Relaxed crystal structures

Cu3PS4 (I-42m), relaxed in HSEsol:
{"group": "I-42m", "cell": {"a": 5.172, "c": 10.131}, "sites": [["P", "2a", 0, 0, 0], ["Cu", "2b", 0, 0, 0.5], ["Cu", "4d", 0, 0.5, 0.25], ["S", "8i", 0.2295, 0.2295, 0.1187]]}

Cu3AsS4 (I-42m), relaxed in HSEsol:
{"group": "I-42m", "cell": {"a": 5.231, "c": 10.376}, "sites": [["As", "2a", 0, 0, 0], ["Cu", "2b", 0, 0, 0.5], ["Cu", "4d", 0, 0.5, 0.25], ["S", "8i", 0.242, 0.242, 0.1239]]}

Cu3PS4 (P-43m), relaxed in HSEsol:
{"group": "P-43m", "cell": {"a": 5.136}, "sites": [["P", "1a", 0, 0, 0], ["Cu", "3c", 0, 0.5, 0.5], ["S", "4e", 0.2329, 0.2329, 0.2329]]}

AgCu3Cl4 (I-42m), relaxed in HSEsol:
{"group": "I-42m", "cell": {"a": 5.518, "c": 10.818}, "sites": [["Ag", "2a", 0, 0, 0], ["Cu", "2b", 0, 0, 0.5], ["Cu", "4d", 0, 0.5, 0.25], ["Cl", "8i", 0.2689, 0.2689, 0.134]]}
